Relaxed surfaces of AlTeMgSb (P3m1)

Miller indices refer to the conventional cell with roughly a = 4.4 Å, c = 7.3 Å. A slab's termination, or an adsorbate's site, needn't be the most stable one. Unless it was free, the lattice is the bulk crystal's, which may come from another functional.

A (11-20) slab with H added as an adsorbate (4 Al, 1 H, 4 Mg, 4 Sb and 4 Te atoms, net moment 1 μB), relaxed in r2SCAN+rVV10 with the first 8 atoms held:
17
Lattice="7.3961 0 0 0 7.6444 0 0 0 20.9402" pbc="T T F"
Te 2.622 5.21 5.644
Sb 6.65 2.385 5.688
Mg 4.035 2.954 6.388
Al 0.235 4.637 6.523
Mg 3.648 6.367 7.948
Al 7.318 1.335 8.029
Sb 6.494 6.388 8.144
Te 2.644 1.318 8.16
Sb 6.493 2.506 10.281
Al 7.348 5.036 10.31
Te 2.634 5.102 10.275
Mg 3.663 2.499 10.529
Mg 3.717 6.819 12.133
Sb 6.477 6.561 12.27
Al 0.084 1.389 12.534
Te 2.696 1.534 12.938
H 6.784 2.106 13.769

A (11-20) slab with H added as an adsorbate (4 Al, 1 H, 4 Mg, 4 Sb and 4 Te atoms, net moment 1 μB), relaxed in r2SCAN+rVV10 with the first 8 atoms held:
17
Lattice="7.3961 0 0 0 7.6444 0 0 0 20.9402" pbc="T T F"
Te 2.622 5.21 5.644
Sb 6.65 2.385 5.688
Mg 4.035 2.954 6.388
Al 0.235 4.637 6.523
Mg 3.648 6.367 7.948
Al 7.318 1.335 8.029
Sb 6.494 6.388 8.144
Te 2.644 1.318 8.16
Sb 6.491 2.503 10.301
Al 7.33 5.029 10.287
Te 2.624 5.106 10.289
Mg 3.659 2.502 10.527
Mg 3.722 6.795 12.158
Sb 6.49 6.513 12.333
Al 0.072 1.376 12.532
Te 2.703 1.517 12.947
H 6.96 5.674 13.735

A (11-20) slab (4 Al, 4 Mg, 4 Sb and 4 Te atoms), relaxed in r2SCAN+rVV10 with the first 8 atoms held:
16
Lattice="7.3961 0 0 0 7.6444 0 0 0 20.9402" pbc="T T F"
Te 2.622 5.21 5.644
Sb 6.65 2.385 5.688
Mg 4.035 2.954 6.388
Al 0.235 4.637 6.523
Mg 3.648 6.367 7.948
Al 7.318 1.335 8.029
Sb 6.494 6.388 8.144
Te 2.644 1.318 8.16
Sb 6.485 2.567 10.296
Te 2.641 5.149 10.285
Al 7.311 5.155 10.412
Mg 3.64 2.552 10.493
Al 0.224 0.824 11.925
Mg 4.022 6.773 12.075
Te 2.611 1.393 12.799
Sb 6.646 6.208 12.755
